Relaxed surfaces of Ta2NbB4 (Immm)

Miller indices refer to the conventional cell with roughly a = 3.1 Å, b = 3.3 Å, c = 14.0 Å. A slab's termination, or an adsorbate's site, needn't be the most stable one. Unless it was free, the lattice is the bulk crystal's, which may come from another functional.

A (112) slab (20 B, 5 Nb and 10 Ta atoms), relaxed in r2SCAN:
35
Lattice="4.5498 0 0 -0.112 7.3725 0 0 0 24.5509" pbc="T T F"
B 0.144 1.145 7.511
Ta 2.404 1.738 7.749
B 3.531 5.443 7.739
B 3.499 7.158 7.893
Nb 1.233 6.348 8.042
B 2.399 4.177 8.169
Ta 0.132 3.487 8.257
B 2.502 0.39 9.637
B 1.308 4.765 9.82
Ta 0.224 1.073 9.853
Nb 3.574 5.622 10.125
Ta 2.5 2.808 10.37
B 1.308 6.476 10.376
B 0.227 3.501 10.596
B 0.22 7.054 11.795
Ta 2.602 0.374 12.011
B 3.695 4.067 11.993
Nb 1.417 4.922 12.275
Ta 0.345 2.097 12.54
B 3.69 5.776 12.557
B 2.615 2.79 12.756
B 2.608 6.343 13.955
B 1.526 3.367 14.175
Ta 0.335 7.035 14.181
Nb 3.811 4.221 14.426
Ta 2.723 1.398 14.697
B 1.526 5.078 14.731
B 0.444 2.081 14.913
Ta 2.703 6.356 16.294
B 0.436 5.667 16.382
Nb 1.602 3.495 16.509
B 3.886 2.686 16.658
Ta 0.543 0.732 16.802
B 3.854 4.4 16.812
B 2.803 1.326 17.04

A (015) slab (20 B, 5 Nb and 10 Ta atoms), relaxed in r2SCAN:
35
Lattice="3.137 0 0 1.5685 10.8197 0 0 0 24.205" pbc="T T F"
B 3.137 5.776 7.491
B 1.569 10.004 7.566
Ta 3.137 3.409 7.768
B 1.569 5.142 7.846
Nb 1.569 7.567 7.909
B 3.137 9.36 7.906
Ta 1.569 0.898 7.988
B 3.137 1.692 9.578
B 3.137 8.214 9.567
Ta 3.137 5.871 9.821
Nb 1.569 10.036 9.984
Ta 1.569 3.413 10.116
B 1.569 1.052 10.318
B 1.569 7.581 10.293
B 3.137 10.707 11.705
B 3.137 4.184 11.762
Ta 3.137 8.353 11.938
Nb 3.137 1.727 12.103
Ta 1.569 5.92 12.267
B 1.569 10.089 12.443
B 1.569 3.566 12.5
B 1.569 2.401 13.887
B 3.137 6.692 13.912
Ta 1.569 0.04 14.089
Nb 3.137 4.238 14.221
Ta 1.569 8.402 14.384
B 3.137 1.761 14.627
B 1.569 6.06 14.638
Ta 1.569 2.556 16.217
B 1.569 4.913 16.299
Nb 3.137 6.706 16.296
Ta 3.137 0.044 16.437
B 3.137 9.131 16.359
B 3.137 4.269 16.639
B 1.569 8.497 16.714

A (114) slab (24 B, 6 Nb and 12 Ta atoms), relaxed in r2SCAN:
42
Lattice="4.5498 0 0 2.051 8.3572 0 0 0 25.417" pbc="T T F"
B 5.668 5.715 7.52
Ta 2.274 3.757 7.588
B 4.562 4.427 7.883
B 0.159 0.321 8.097
Nb 3.363 6.526 8.073
B 5.647 7.323 8.136
Ta 2.405 0.925 8.441
Ta 4.676 2.488 9.28
B 3.485 4.54 9.38
B 2.399 3.092 9.752
Nb 5.74 5.292 9.886
B 4.555 7.481 9.946
B 3.471 6.049 10.352
Ta 2.274 8.064 10.357
B 1.298 3.284 11.24
Ta 2.493 1.25 11.261
B 4.771 1.86 11.647
Nb 3.574 4.032 11.757
B 2.388 6.23 11.86
Ta 4.656 6.821 12.24
B 1.302 4.784 12.259
Ta 0.342 0.01 13.177
B 3.695 2.046 13.158
B 2.61 0.6 13.557
Nb 1.424 2.798 13.66
B 4.777 4.971 13.77
B 3.7 3.546 14.177
Ta 2.505 5.58 14.156
B 1.527 0.782 15.065
Ta 4.774 7.123 15.06
Nb 3.808 1.538 15.531
B 2.494 7.706 15.471
B 2.599 3.738 15.665
B 1.513 2.29 16.037
Ta 4.871 4.342 16.137
Ta 2.593 5.905 16.976
Nb 1.634 0.304 17.344
B 4.839 6.509 17.32
B 5.952 7.865 17.281
B 4.985 2.404 17.534
Ta 2.724 3.073 17.829
B 3.88 1.115 17.897

A (001) slab (8 B, 2 Nb and 4 Ta atoms), relaxed in r2SCAN:
14
Lattice="3.137 0 0 0 3.2954 0 0 0 27.1094" pbc="T T F"
Ta 0 0 7.505
B 1.569 1.648 8.17
B 0 1.648 9.103
Nb 1.569 0 10.051
B 0 1.648 10.951
B 1.569 1.648 11.918
Ta 0 0 12.646
Ta 1.569 1.648 14.463
B 0 0 15.192
B 1.569 0 16.159
Nb 0 1.648 17.058
B 1.569 0 18.007
B 0 0 18.939
Ta 1.569 1.648 19.605

A (107) slab (28 B, 7 Nb and 14 Ta atoms), relaxed in r2SCAN:
49
Lattice="3.2954 0 0 -1.6477 13.0285 0 0 0 25.7202" pbc="T T F"
Ta 0 1.297 7.508
B 0 10.803 7.767
B 0.001 12.712 7.777
B 0 7.22 7.922
Nb 1.647 9.044 7.881
B 0 5.467 7.976
Ta 1.648 3.724 8.117
Ta 1.648 11.746 9.066
B 0 8.196 9.403
B 0 10.026 9.398
B 0 2.767 9.53
Nb 1.648 6.422 9.455
B 0 4.608 9.561
Ta 1.648 1.076 9.825
Ta 1.648 9.135 10.854
B 0 5.564 11.082
B 0 7.426 11.068
Nb 1.648 3.773 11.173
B 0 0.119 11.276
B 0 1.975 11.252
Ta 0 11.435 11.515
Ta 1.648 6.493 12.511
B 0 2.937 12.776
B 0 4.782 12.752
Nb 1.648 1.132 12.86
B 1.648 12.356 12.944
B 1.647 10.51 12.969
Ta 0 8.8 13.21
Ta 1.648 3.857 14.206
B 0 2.145 14.444
B 0 0.289 14.468
Nb 0 11.519 14.548
B 1.647 9.728 14.638
B 1.647 7.867 14.652
Ta 0 6.158 14.867
Ta 1.647 1.188 15.895
B 1.647 10.684 16.159
B 1.647 12.526 16.191
B 1.647 5.266 16.322
B 1.648 7.096 16.318
Nb 0 8.87 16.265
Ta 0 3.547 16.654
Ta -0.001 11.568 17.603
B 1.648 9.825 17.744
Nb 0 6.249 17.839
B 1.648 8.073 17.798
B 1.647 2.58 17.943
B 1.647 4.49 17.953
Ta 0 0.967 18.212

A (127) slab (36 B, 9 Nb and 18 Ta atoms), relaxed in r2SCAN:
63
Lattice="7.0869 0 0 -0.91 8.6752 0 0 0 24.8151" pbc="T T F"
Ta -0.014 2.057 7.585
B 2.136 1.071 7.748
B -0.052 8.572 7.728
B 4.123 6.184 7.822
B 2.819 5.105 7.872
Nb 2.005 7.419 7.869
Ta 4.864 4.018 8.014
Ta 4.313 1.231 8.635
B 4.178 7.698 8.635
B 6.462 0.18 8.668
B 1.327 5.356 8.71
B -0.01 4.168 8.784
Nb 6.31 6.518 8.889
Ta 2.178 3.14 9.037
Ta 1.531 0.368 9.89
B 1.392 6.814 9.995
B 2.783 8.046 9.994
B 4.31 3.293 10.121
B 5.702 4.508 10.099
Nb 3.541 5.691 10.109
Ta 6.477 2.287 10.274
Ta 4.937 8.195 10.984
B -0.004 7.163 11.144
Nb 0.758 4.808 11.207
B 5.694 5.964 11.157
B 1.535 2.461 11.296
B 2.908 3.659 11.275
Ta 3.696 1.428 11.462
Ta 2.155 7.337 12.171
Nb 5.076 3.953 12.408
B 2.916 5.106 12.358
B 4.31 6.332 12.352
B 5.842 1.575 12.463
B 0.149 2.801 12.457
Ta 0.91 0.569 12.644
Ta -0.631 6.479 13.353
B 0.157 4.248 13.54
B 1.53 5.445 13.519
Nb 2.307 3.099 13.608
B 3.069 0.744 13.671
B 4.458 1.942 13.658
Ta 4.304 8.387 13.831
Ta 3.674 5.62 14.541
Nb 6.611 2.216 14.706
B 4.449 3.399 14.716
B 5.841 4.613 14.694
B 1.673 1.093 14.82
B -0.628 8.536 14.821
Ta 1.534 7.539 14.925
Ta 0.887 4.766 15.778
Nb 3.842 1.389 15.926
B 3.075 3.739 16.031
B 1.738 2.55 16.106
B 3.689 7.727 16.147
B 5.973 0.209 16.18
Ta 5.839 6.676 16.18
Ta 5.288 3.889 16.801
Nb 1.059 0.487 16.946
B 0.246 2.802 16.943
B 6.028 1.723 16.993
B 0.929 6.836 17.067
B 2.207 8.009 17.087
Ta 3.079 5.85 17.23

A (0 1 13) slab (44 B, 11 Nb and 22 Ta atoms), relaxed in r2SCAN:
77
Lattice="3.137 0 0 1.5685 22.5393 0 0 0 28.0414" pbc="T T F"
Ta 1.568 18.982 7.534
B 3.137 17.288 7.72
B 1.568 16.845 8.312
Ta 1.568 22.105 8.551
B 3.137 20.355 8.679
Nb 3.137 15.135 8.941
B 1.568 13.321 9.226
Ta 3.137 2.696 9.557
B 1.568 20.056 9.577
B 1.569 0.927 9.687
B 3.137 12.863 9.812
Nb 3.137 18.208 9.945
B 1.568 16.357 10.244
Ta 1.568 11.203 10.378
B 3.137 0.637 10.571
Ta 3.137 5.813 10.62
B 1.569 4.053 10.709
Nb 3.137 21.323 10.969
B 3.137 16.041 11.149
Ta 1.568 14.274 11.35
B 1.568 19.471 11.308
Ta 3.137 8.991 11.525
B 3.137 3.755 11.596
B 1.568 7.162 11.748
Nb 1.568 1.903 11.986
B 3.137 19.167 12.228
B 3.137 0.06 12.331
Ta 1.568 17.366 12.382
Ta 3.137 12.108 12.547
B 3.137 6.862 12.646
B 1.569 10.307 12.705
Nb 1.569 5.028 13.03
B 3.137 22.293 13.241
B 3.137 3.182 13.357
Ta 1.569 20.506 13.422
B 3.137 9.994 13.625
Ta 3.137 15.235 13.592
B 1.568 13.443 13.779
Nb 1.569 8.162 14.021
B 1.569 2.881 14.263
Ta 3.137 1.09 14.45
B 3.137 6.331 14.417
Ta 3.137 18.358 14.619
B 3.137 13.143 14.684
B 1.569 16.571 14.8
Nb 1.568 11.297 15.012
B 1.568 6.018 15.336
B 3.137 9.463 15.396
Ta 3.137 4.217 15.494
B 3.137 16.264 15.711
Ta 3.137 21.498 15.659
B 1.569 19.697 15.813
Nb 1.569 14.422 16.056
B 1.569 9.162 16.293
B 3.137 12.569 16.446
Ta 3.137 7.334 16.517
Ta 1.569 2.051 16.691
B 3.137 19.393 16.734
B 3.137 0.283 16.892
Nb 1.569 17.541 17.072
B 1.568 12.271 17.332
Ta 3.137 10.511 17.421
B 3.137 15.688 17.471
Ta 1.569 5.122 17.664
B 3.137 22.507 17.797
Nb 1.569 20.656 18.097
B 3.137 3.461 18.229
B 1.569 15.398 18.355
Ta 3.137 13.628 18.484
B 3.137 18.808 18.464
B 1.569 3.004 18.816
Nb 3.137 1.19 19.1
B 1.569 18.509 19.362
Ta 3.137 16.759 19.49
B 3.137 22.018 19.729
B 1.569 21.576 20.321
Ta 3.137 19.882 20.507

A (109) slab (32 B, 8 Nb and 16 Ta atoms), relaxed in r2SCAN:
56
Lattice="3.2954 0 0 -1.6477 15.7629 0 0 0 25.2407" pbc="T T F"
Ta 1.648 0.651 7.598
B 0 2.317 7.557
B 0 4.076 7.678
Nb 1.648 5.89 7.826
B 0 7.652 7.892
Ta 1.648 11.177 8.008
B 0 9.552 8.099
B 1.648 15.261 8.826
Ta 0 13.492 8.85
B 0 1.302 9.054
Nb 1.648 3.117 9.126
B 0 4.894 9.253
Ta 1.648 8.456 9.282
B 0 6.714 9.435
B 1.648 12.423 10.188
Ta 0 10.715 10.297
B 1.648 14.252 10.365
Nb 1.648 0.3 10.55
B 0 2.111 10.655
B 0 3.961 10.828
Ta 1.648 5.683 10.787
B 1.648 9.623 11.639
Ta 0 7.899 11.69
B 1.648 11.465 11.811
Nb 0 13.261 11.895
B 1.648 15.052 12.03
B 0 1.134 12.213
Ta 1.648 2.866 12.15
B 1.648 6.823 13.028
Ta 0 5.091 13.091
B 1.648 8.668 13.211
Nb 0 10.46 13.346
B 1.648 12.255 13.43
Ta 1.648 0.058 13.551
B 1.648 14.097 13.601
B 1.648 3.997 14.413
Ta 0 2.275 14.454
B 1.648 5.846 14.586
Nb 0 7.657 14.691
B 1.648 9.468 14.875
Ta 0 13.005 14.944
B 1.648 11.298 15.053
B 1.648 1.244 15.806
B 1.648 3.063 15.987
Ta 1.648 15.265 15.959
Nb 0 4.841 16.115
B 1.648 6.655 16.186
B 1.648 8.459 16.414
Ta 0 10.228 16.391
B 0 14.168 17.142
Ta 1.648 12.543 17.233
B 1.648 0.306 17.349
Nb 0 2.067 17.415
B 1.648 3.882 17.563
Ta 0 7.306 17.643
B 1.648 5.64 17.684

A (110) slab (40 B, 10 Nb and 20 Ta atoms), relaxed in r2SCAN:
70
Lattice="4.5498 0 0 0 14.0273 0 0 0 26.2607" pbc="T T F"
B 1.111 6.171 7.561
B 1.111 7.856 7.561
Nb 3.372 7.014 7.669
B 0.024 5.012 8.276
B 0.024 9.015 8.276
B 2.299 1.987 8.609
Ta 2.295 4.44 8.632
Ta 2.295 9.588 8.632
B 2.299 12.04 8.609
Ta 4.549 2.63 8.65
Ta 4.549 11.398 8.65
B 1.221 0.885 9.487
B 1.221 13.142 9.487
Nb 3.482 0 9.683
B 3.45 6.129 9.782
Nb 1.171 7.014 9.817
B 3.45 7.898 9.782
B 0.125 1.868 10.83
B 0.125 12.16 10.83
Ta 2.388 2.611 10.866
Ta 0.103 4.417 10.854
B 2.371 5.143 10.879
B 2.371 8.884 10.879
Ta 0.103 9.61 10.854
Ta 2.388 11.416 10.866
Nb 1.303 0 11.923
B 3.587 0.899 11.935
B 3.587 13.128 11.935
Nb 3.555 7.014 12.037
B 1.29 6.117 12.054
B 1.29 7.91 12.054
B 2.507 1.876 13.116
Ta 0.222 2.602 13.118
Ta 2.501 4.412 13.143
B 0.215 5.138 13.145
B 0.215 8.889 13.145
Ta 2.501 9.616 13.143
Ta 0.222 11.425 13.118
B 2.507 12.152 13.116
Nb 3.718 0 14.224
B 1.433 0.897 14.207
B 1.433 13.131 14.207
B 3.685 6.114 14.326
Nb 1.42 7.014 14.338
B 3.685 7.913 14.326
B 0.352 1.87 15.382
Ta 2.62 2.596 15.406
Ta 0.335 4.403 15.395
B 2.598 5.146 15.43
B 2.598 8.881 15.43
Ta 0.335 9.625 15.395
Ta 2.62 11.431 15.406
B 0.352 12.157 15.382
Nb 1.551 0 16.443
B 3.823 0.885 16.479
B 3.823 13.143 16.479
Nb 3.79 7.014 16.578
B 1.502 6.129 16.774
B 1.502 7.899 16.774
Ta 0.428 2.574 17.628
Ta 2.724 4.384 17.611
Ta 2.724 9.643 17.611
Ta 0.428 11.453 17.628
B 0.424 5.027 17.652
B 0.424 9.001 17.652
B 2.699 2.002 17.985
B 2.699 12.026 17.985
Nb 3.901 0 18.591
B 1.611 0.843 18.7
B 1.611 13.185 18.7

A (0 1 13) slab (44 B, 11 Nb and 22 Ta atoms), relaxed in r2SCAN:
77
Lattice="3.137 0 0 1.5685 22.5393 0 0 0 25.9905" pbc="T T F"
Ta 1.569 18.917 7.519
B 1.569 13.687 7.662
B 3.137 17.236 7.716
Nb 3.137 12.03 7.961
B 1.569 10.216 8.228
B 3.137 6.548 8.333
Ta 1.569 4.957 8.357
B 1.569 16.828 8.362
Ta 1.569 22.076 8.554
B 3.137 20.318 8.653
Nb 3.137 15.001 8.819
B 3.137 9.782 8.918
Ta 1.569 7.979 9.198
B 1.569 13.196 9.318
Ta 3.137 2.764 9.478
B 1.569 20.034 9.552
B 1.569 0.916 9.66
Nb 3.137 18.19 9.937
B 3.137 12.862 10.218
B 1.569 16.321 10.213
Ta 1.569 11.092 10.378
B 3.137 0.608 10.553
Ta 3.137 5.847 10.576
B 1.569 4.06 10.662
Nb 3.137 21.311 10.95
B 3.137 16.029 11.126
B 1.569 19.45 11.291
Ta 1.569 14.253 11.366
Ta 3.137 8.972 11.534
B 3.137 3.727 11.597
B 1.569 7.204 11.728
Nb 1.569 1.897 11.946
B 3.137 19.149 12.216
B 3.137 0.066 12.314
Ta 1.569 17.354 12.379
Ta 3.137 12.1 12.596
B 3.137 6.896 12.679
B 1.569 10.295 12.763
Nb 1.569 5.03 12.995
B 3.137 22.305 13.227
B 3.137 3.165 13.311
Ta 1.569 20.5 13.394
Ta 3.137 15.246 13.611
B 3.137 9.995 13.676
B 1.569 13.451 13.775
Nb 1.569 8.164 14.045
B 1.569 2.857 14.262
B 3.137 6.334 14.393
Ta 3.137 1.089 14.456
Ta 3.137 18.348 14.624
B 3.137 13.151 14.699
B 1.569 16.571 14.865
Nb 1.569 11.29 15.04
B 1.569 6.001 15.328
Ta 3.137 4.214 15.415
B 3.137 9.453 15.437
Ta 3.137 21.508 15.612
B 3.137 16.279 15.777
B 1.569 19.739 15.772
Nb 1.569 14.41 16.054
B 1.569 9.145 16.33
B 3.137 12.566 16.438
Ta 3.137 7.297 16.512
B 3.137 19.405 16.672
Ta 1.569 2.082 16.792
B 3.137 0.279 17.072
Nb 1.569 17.599 17.172
B 1.569 12.282 17.337
Ta 3.137 10.524 17.437
Ta 1.569 5.104 17.634
B 3.137 15.772 17.629
B 3.137 3.513 17.657
B 3.137 22.384 17.762
Nb 1.569 20.57 18.029
B 1.569 15.364 18.274
B 3.137 18.913 18.328
Ta 3.137 13.684 18.472

A (017) slab (24 B, 6 Nb and 12 Ta atoms), relaxed in r2SCAN:
42
Lattice="3.137 0 0 1.5685 13.4991 0 0 0 24.9561" pbc="T T F"
B 1.568 10.856 7.56
Ta 3.137 12.535 7.76
B 3.137 10.29 8.04
B 3.137 6.674 8.141
Nb 1.568 8.496 8.273
B 1.568 6.094 8.601
Ta 3.137 4.36 8.793
B 3.137 0.135 9.172
Ta 1.568 1.967 9.407
B 3.137 9.394 9.817
Nb 1.568 11.264 9.931
B 3.137 13.135 9.975
Ta 3.137 7.122 10.423
B 1.568 8.882 10.629
B 3.137 2.963 10.859
Ta 1.569 4.745 11.111
B 3.137 12.2 11.538
Nb 3.137 0.581 11.619
B 1.569 2.45 11.69
Ta 3.137 9.908 12.126
B 1.568 11.701 12.357
B 3.137 5.772 12.599
Ta 1.569 7.566 12.83
B 1.568 1.524 13.266
Nb 3.137 3.394 13.337
B 1.569 5.273 13.418
Ta 3.137 12.728 13.845
B 3.137 1.012 14.097
B 3.137 8.592 14.327
Ta 1.569 10.352 14.533
B 1.569 4.339 14.981
Nb 3.137 6.209 15.025
B 1.569 8.08 15.139
Ta 1.569 2.008 15.549
B 3.137 3.84 15.785
Ta 1.569 13.114 16.163
B 3.137 11.379 16.355
Nb 3.137 8.978 16.683
B 1.569 10.8 16.815
B 1.569 7.184 16.916
Ta 1.569 4.939 17.196
B 3.137 6.617 17.396

A (116) slab (28 B, 7 Nb and 14 Ta atoms), relaxed in r2SCAN:
49
Lattice="4.5498 0 0 -0.3359 9.7804 0 0 0 26.6681" pbc="T T F"
Ta -0.03 8.175 7.655
B 3.74 0.318 7.902
B 2.271 8.79 7.994
Nb 1.418 1.018 8.57
B 3.702 1.801 8.82
B 0.27 3.148 9.003
Ta 2.417 6.698 9.11
Ta 2.513 3.701 9.447
B 1.205 8.629 9.519
B 0.121 7.192 9.653
Nb 3.463 9.287 10.153
B 2.618 1.634 10.596
Ta 0.239 5.024 10.592
B 1.532 0.156 10.738
Ta 0.339 2.126 11.109
B 3.573 7.042 11.077
B 2.509 5.545 11.176
Nb 1.299 7.682 11.742
B 0.452 0.032 12.243
Ta 2.609 3.455 12.292
B 3.581 8.324 12.378
Ta 2.717 0.544 12.735
B 1.412 5.464 12.66
B 0.337 3.983 12.786
Nb 3.692 6.1 13.334
Ta 0.453 1.876 13.933
B 2.497 8.218 13.882
B 1.423 6.737 14.008
B 3.804 3.876 14.29
B 2.718 2.388 14.425
Ta 0.225 8.746 14.376
Nb 1.535 4.518 14.927
B 0.326 6.656 15.492
Ta 2.832 0.295 15.559
B 3.811 5.159 15.591
B 1.639 2.264 15.93
B 0.552 0.786 16.072
Ta 2.596 7.176 16.076
Nb 3.922 2.913 16.515
B 2.714 5.009 17.015
B 1.63 3.571 17.149
Ta 0.321 8.5 17.221
Ta 0.418 5.502 17.558
B 2.565 9.053 17.665
B 4.018 0.619 17.849
Nb 1.753 1.402 18.098
B 0.564 3.411 18.674
B 3.981 2.102 18.766
Ta 2.865 4.026 19.014

A (116) slab (56 B, 14 Nb and 28 Ta atoms), relaxed in r2SCAN:
98
Lattice="9.0996 0 0 -0.3359 9.7804 0 0 0 26.3058" pbc="T T F"
Nb 7.91 5.849 7.656
B 6.742 7.838 8.044
B 1.026 6.525 8.101
B 2.053 7.981 8.146
Ta 0.082 1.619 8.181
Ta 4.632 1.585 8.191
B 5.743 6.443 8.158
B 7.984 3.59 8.439
B 3.489 3.531 8.522
Ta 4.44 8.413 8.498
Ta -0.124 8.463 8.509
B 2.364 2.212 8.613
B 6.916 2.18 8.613
Nb 5.746 4.233 9.123
Nb 1.179 4.287 9.114
B 4.555 6.34 9.487
Ta 2.508 0.04 9.596
Ta 7.029 0.018 9.608
B 3.459 4.867 9.618
B -0.018 6.395 9.619
B 8.017 4.877 9.732
B 1.299 2.027 10.09
B 5.846 2.007 10.093
Ta 2.289 6.847 10.051
B 0.221 0.524 10.187
B 4.765 0.511 10.187
Ta 6.834 6.867 10.179
Nb 8.117 2.66 10.712
Nb 3.569 2.647 10.753
B 2.401 4.775 11.2
B 6.926 4.779 11.206
B 1.299 3.312 11.335
B 5.834 3.301 11.334
Ta 0.003 8.214 11.331
Ta 4.55 8.205 11.314
B 3.678 0.417 11.689
B 8.224 0.43 11.68
Ta 0.11 5.31 11.719
Ta 4.658 5.306 11.705
B 2.275 8.721 11.807
B 6.821 8.734 11.831
Nb 1.407 1.069 12.34
Nb 5.957 1.068 12.338
B 0.223 3.202 12.841
B 4.765 3.202 12.843
B 3.681 1.71 12.976
B 8.237 1.708 12.969
Ta 2.401 6.617 12.957
Ta 6.939 6.62 12.994
Ta 2.485 3.721 13.349
Ta 7.046 3.718 13.312
B 1.205 8.628 13.33
B 5.748 8.63 13.337
B 0.12 7.137 13.463
B 4.663 7.136 13.465
Nb 3.479 9.269 13.966
Nb 8.028 9.27 13.968
B 2.611 1.617 14.499
B 7.164 1.604 14.475
B 1.544 0.141 14.617
B 6.097 0.128 14.625
Ta 0.228 5.032 14.601
Ta 4.776 5.028 14.587
Ta 0.336 2.133 14.992
Ta 4.882 2.124 14.975
B 3.587 7.026 14.97
B 8.151 7.037 14.972
B 2.484 5.563 15.106
B 7.059 5.559 15.1
Nb 1.317 7.691 15.553
Nb 5.869 7.678 15.593
B 0.457 0.047 16.119
B 5.001 0.034 16.119
Ta 7.151 3.471 16.127
B 3.587 8.311 16.215
B 8.139 8.331 16.213
Ta 2.597 3.491 16.254
B 5.968 5.461 16.574
Ta 2.713 0.518 16.71
Ta 7.292 0.539 16.698
B 4.903 3.943 16.686
B 1.427 5.471 16.688
B 0.331 3.998 16.818
Nb 3.706 6.051 17.192
Nb 8.24 6.106 17.183
B 2.521 8.126 17.693
B 7.07 8.159 17.693
Ta 0.446 1.925 17.808
Ta 5.01 1.875 17.796
B 1.397 6.807 17.784
B 6.001 6.749 17.867
B 8.242 3.895 18.148
Ta 4.803 8.719 18.124
Ta 0.254 8.753 18.115
B 2.832 2.357 18.159
B 3.86 3.813 18.204
B 7.243 2.5 18.262
Nb 6.075 4.489 18.649

A (100) slab (28 B, 7 Nb and 14 Ta atoms), relaxed in r2SCAN:
49
Lattice="3.2954 0 0 0 14.0273 0 0 0 24.3111" pbc="T T F"
Nb 0 0 7.548
B 1.648 1.824 7.535
Ta 1.648 4.455 7.535
B 0 6.104 7.493
B 0 7.923 7.493
Ta 1.648 9.572 7.535
B 1.648 12.204 7.535
B 1.648 0.902 9.036
Ta 0 2.627 8.977
B 0 5.14 9.034
Nb 1.648 7.014 8.963
B 0 8.887 9.034
Ta 0 11.4 8.977
B 1.648 13.126 9.036
Nb 0 0 10.599
B 1.648 1.863 10.592
Ta 1.648 4.422 10.586
B 0 6.114 10.594
B 0 7.913 10.594
Ta 1.648 9.605 10.586
B 1.648 12.165 10.592
B 1.648 0.905 12.156
Ta 0 2.604 12.156
B 0 5.143 12.156
Nb 1.648 7.014 12.156
B 0 8.885 12.156
Ta 0 11.423 12.156
B 1.648 13.122 12.156
Nb 0 0 13.712
B 1.648 1.863 13.72
Ta 1.648 4.422 13.725
B 0 6.114 13.717
B 0 7.913 13.717
Ta 1.648 9.605 13.725
B 1.648 12.165 13.72
B 1.648 0.902 15.275
Ta 0 2.627 15.334
B 0 5.14 15.277
Nb 1.648 7.014 15.348
B 0 8.887 15.277
Ta 0 11.4 15.334
B 1.648 13.126 15.275
Nb 0 0 16.764
B 1.648 1.824 16.776
Ta 1.648 4.455 16.776
B 0 6.104 16.818
B 0 7.923 16.818
Ta 1.648 9.572 16.776
B 1.648 12.204 16.776

A (0 1 11) slab (36 B, 9 Nb and 18 Ta atoms), relaxed in r2SCAN:
63
Lattice="3.137 0 0 1.5685 19.4345 0 0 0 24.9102" pbc="T T F"
B 3.137 17.143 7.58
Ta 1.569 2.944 7.729
B 3.137 1.261 7.83
Ta 3.137 8.388 7.824
Nb 1.569 15.474 7.795
B 1.568 9.979 7.881
B 3.137 13.65 7.971
B 1.569 0.809 8.454
B 1.568 13.181 8.64
Ta 1.569 6.143 8.834
Ta 3.137 11.365 8.817
Nb 1.568 18.394 8.81
B 3.137 4.288 8.927
B 3.137 16.574 9.211
B 1.569 3.945 9.805
Nb 3.137 2.11 10.097
B 3.137 7.373 10.078
Ta 1.569 9.162 10.083
B 1.569 16.192 10.093
Ta 3.137 14.42 10.162
B 1.568 0.21 10.265
B 1.569 6.996 10.996
Ta 1.569 12.24 11.198
B 1.569 19.304 11.162
Nb 3.137 5.146 11.251
B 3.137 10.462 11.297
Ta 3.137 17.512 11.313
B 1.569 3.301 11.522
B 1.569 10.107 12.232
B 3.137 2.95 12.422
Ta 1.568 15.321 12.439
Ta 1.569 1.13 12.471
Nb 3.137 8.226 12.455
B 3.137 13.501 12.488
B 1.568 6.344 12.679
B 1.568 13.15 13.389
B 3.137 5.989 13.613
Ta 1.568 18.374 13.597
Ta 1.568 4.212 13.712
Nb 3.137 11.305 13.659
B 3.137 16.581 13.748
B 1.569 9.455 13.914
B 1.569 16.242 14.645
Ta 3.137 2.032 14.748
B 1.568 0.259 14.817
Ta 1.568 7.289 14.827
B 3.137 9.078 14.832
Nb 3.137 14.342 14.813
B 1.568 12.506 15.105
B 1.568 19.312 15.7
B 3.137 12.163 15.983
Ta 3.137 5.086 16.093
Ta 1.568 10.309 16.076
Nb 3.137 17.491 16.1
B 1.569 3.27 16.27
B 1.568 15.642 16.457
B 3.137 2.801 16.94
B 1.569 6.473 17.029
Nb 1.568 0.977 17.115
Ta 3.137 8.063 17.086
B 3.137 15.191 17.08
Ta 1.568 13.507 17.181
B 1.569 18.743 17.33

A (011) slab (16 B, 4 Nb and 8 Ta atoms), relaxed in r2SCAN with the first 11 atoms held:
28
Lattice="3.137 0 0 1.5685 7.2046 0 0 0 27.1517" pbc="T T F"
B 3.137 0.251 11.294
B 3.137 6.508 11.517
Ta 3.137 4.036 12.097
Nb 1.569 1.507 12.691
Ta 1.569 6.183 13.286
B 1.569 3.711 13.866
B 3.137 2.764 14.089
B 3.137 1.005 14.502
B 1.569 0.057 14.725
Ta 3.137 4.79 15.305
Nb 1.569 2.261 15.899
B 3.137 1.186 7.712
B 1.569 2.048 7.687
B 1.569 6.695 8.064
B 3.137 5.874 8.409
Ta 3.137 3.261 8.798
Nb 1.568 0.749 9.587
Ta 1.568 5.42 10.059
B 1.568 2.975 10.63
B 3.137 2.03 10.858
Ta 1.568 6.934 16.502
B 1.568 4.479 17.093
B 3.137 3.523 17.312
B 3.137 1.771 17.725
B 1.568 0.822 17.944
Ta 3.137 5.574 18.486
Nb 1.569 2.986 18.96
Ta 3.137 0.469 19.614

A (1 0 11) slab (36 B, 9 Nb and 18 Ta atoms), relaxed in r2SCAN:
63
Lattice="3.2954 0 0 -1.6477 18.6247 0 0 0 25.6199" pbc="T T F"
Ta -0.001 4.359 7.57
B 1.648 6.032 7.651
B 1.647 7.776 7.885
Nb 0 9.582 8.158
B 1.647 11.337 8.358
Ta 0 1.46 8.698
B 1.648 3.13 8.73
B 1.648 13.219 8.706
Ta 0 14.85 8.746
B 1.647 4.922 9.074
Nb 0 6.719 9.265
B 1.648 8.484 9.512
B 1.648 10.286 9.824
Ta 0 12.039 9.805
Ta 1.647 17.087 9.762
B 1.647 0.234 9.879
B 1.648 2.025 10.192
Nb 0 3.822 10.498
B 1.648 5.613 10.726
B 1.648 7.438 11.02
Ta 1.648 14.228 10.985
B 0 15.936 11.028
Ta 0 9.158 11.098
B 0 17.748 11.337
Nb 0 0.918 11.636
B 1.648 2.703 11.901
B 1.648 4.529 12.213
Ta 1.648 11.308 12.155
B 0 13.04 12.246
Ta 0 6.26 12.269
B 0 14.868 12.564
Nb 1.648 16.642 12.81
B 0 18.415 13.056
B 1.647 1.619 13.374
Ta 1.648 8.399 13.351
B 0 10.13 13.407
Ta 0 3.351 13.465
B 0 11.956 13.718
Nb 1.648 13.741 13.984
B 0 15.535 14.282
Ta 1.648 5.501 14.522
Ta 0 0.431 14.635
B 0 7.221 14.6
B 0 17.348 14.592
B 0 9.046 14.894
Nb 1.648 10.837 15.122
B 0 12.634 15.428
B 0 14.425 15.741
Ta 1.648 2.62 15.815
B 0 4.373 15.796
Ta 1.648 16.197 15.858
B 0 6.175 16.108
Nb 1.648 7.94 16.355
B 0 9.737 16.546
B 0 1.44 16.914
B 0 11.529 16.89
Ta 1.648 13.199 16.921
Ta 0 18.434 16.874
B 0 3.322 17.262
Nb 1.648 5.077 17.462
B 0 6.883 17.735
B 0 8.627 17.969
Ta 1.648 10.3 18.05
